Relaxed crystal structures

Fe3Al (Pm-3m), relaxed in r2SCAN:
{"group": "Pm-3m", "cell": {"a": 5.807}, "sites": [["Al", "1a", 0, 0, 0], ["Al", "3d", 0.5, 0, 0], ["Fe", "3c", 0, 0.5, 0.5], ["Fe", "1b", 0.5, 0.5, 0.5], ["Fe", "8g", 0.2583, 0.2583, 0.2583]]}

Fe7Al (Pm-3), relaxed in r2SCAN:
{"group": "Pm-3", "cell": {"a": 4.595}, "sites": [["Al", "1a", 0, 0, 0], ["Fe", "1b", 0.5, 0.5, 0.5], ["Fe", "6f", 0.2533, 0, 0.5]]}
